Relaxed structures: P63/mmc Os(0001) on P4/mmm MnGa(101)

4 cells of Os(0001) on 1 of MnGa(101), with [11-20] along [010]; the film is strained by +1.4% and −3.2% in the plane and +0.6% along its normal. The learned potential PET-MAD placed the film on the substrate, for up to three pairs of terminations. DFT then relaxed up to 6 Å on each side of the interface, with the rest of the substrate held and the rest of the film rigid, and the same atoms of each slab alone.

The interface (12 Ga, 12 Mn and 24 Os atoms), relaxed in r2SCAN+rVV10:
48
Lattice="2.7659 0 0 0 9.1458 0 0 0 38.4" pbc="T T F"
Mn 0 0.781 7.226
Ga 1.383 3.067 7.226
Mn 0 5.354 7.226
Ga 1.383 7.64 7.226
Ga 1.383 0.167 9.428
Mn 0 2.454 9.428
Ga 1.383 4.74 9.428
Mn 0 7.027 9.428
Ga 1.383 1.84 11.631
Mn 0 4.127 11.631
Ga 1.383 6.413 11.631
Mn 0 8.7 11.631
Mn 0.002 1.23 13.837
Ga 1.385 3.515 13.831
Mn 0.002 5.802 13.837
Ga 1.385 8.088 13.831
Ga 1.387 0.609 16.03
Mn 0.004 2.895 16.031
Ga 1.387 5.182 16.03
Mn 0.004 7.468 16.031
Mn 0.005 4.552 18.215
Mn 0.005 9.125 18.215
Ga 1.388 2.279 18.259
Ga 1.388 6.852 18.259
Os 0.006 1.504 20.423
Os 1.389 3.808 20.436
Os 0.006 6.077 20.423
Os 1.389 8.381 20.436
Os 1.389 2.255 22.552
Os 0.006 4.54 22.554
Os 1.389 6.828 22.552
Os 0.006 9.113 22.554
Os 0.006 1.499 24.7
Os 1.389 3.785 24.696
Os 0.006 6.072 24.7
Os 1.389 8.358 24.696
Os 1.389 2.271 26.909
Os 0.006 4.558 26.909
Os 1.389 6.844 26.909
Os 0.006 9.131 26.909
Os 0.005 1.518 29.098
Os 1.388 3.805 29.098
Os 0.005 6.091 29.098
Os 1.388 8.378 29.098
Os 1.389 2.254 31.196
Os 0.006 4.54 31.196
Os 1.389 6.827 31.196
Os 0.006 9.113 31.196

The slab of P4/mmm MnGa(101) alone (12 Ga and 12 Mn atoms), relaxed in r2SCAN+rVV10:
24
Lattice="2.7659 0 0 0 9.1458 0 0 0 25.6" pbc="T T F"
Mn 0 0.781 7.294
Ga 1.383 3.067 7.294
Mn 0 5.354 7.294
Ga 1.383 7.64 7.294
Ga 1.383 0.167 9.496
Mn 0 2.454 9.496
Ga 1.383 4.74 9.496
Mn 0 7.027 9.496
Ga 1.383 1.84 11.699
Mn 0 4.127 11.699
Ga 1.383 6.413 11.699
Mn 0 8.7 11.699
Mn 0 1.238 13.905
Ga 1.383 3.525 13.901
Mn 0 5.811 13.905
Ga 1.383 8.098 13.901
Ga 1.383 0.67 16.123
Mn 0 2.936 16.082
Ga 1.383 5.243 16.123
Mn 0 7.509 16.082
Mn 2.766 0.023 18.334
Mn 2.766 4.596 18.334
Ga 1.382 2.301 18.488
Ga 1.382 6.874 18.488

The strained slab of P63/mmc Os(0001) alone (24 Os atoms), relaxed in r2SCAN+rVV10:
24
Lattice="2.7659 0 0 0 9.1458 0 0 0 24" pbc="T T F"
Os 2.765 1.467 6.623
Os 1.382 3.753 6.623
Os 2.765 6.04 6.623
Os 1.382 8.326 6.623
Os 1.382 2.213 8.705
Os 2.765 4.499 8.705
Os 1.382 6.786 8.705
Os 2.765 9.072 8.705
Os 2.765 1.466 10.875
Os 1.382 3.752 10.875
Os 2.765 6.039 10.875
Os 1.382 8.325 10.875
Os 1.382 2.242 13.082
Os 2.765 4.528 13.082
Os 1.382 6.814 13.082
Os 2.765 9.101 13.082
Os 2.764 1.489 15.271
Os 1.381 3.775 15.271
Os 2.764 6.062 15.271
Os 1.381 8.348 15.271
Os 1.382 2.224 17.37
Os 2.765 4.511 17.37
Os 1.382 6.797 17.37
Os 2.765 9.084 17.37
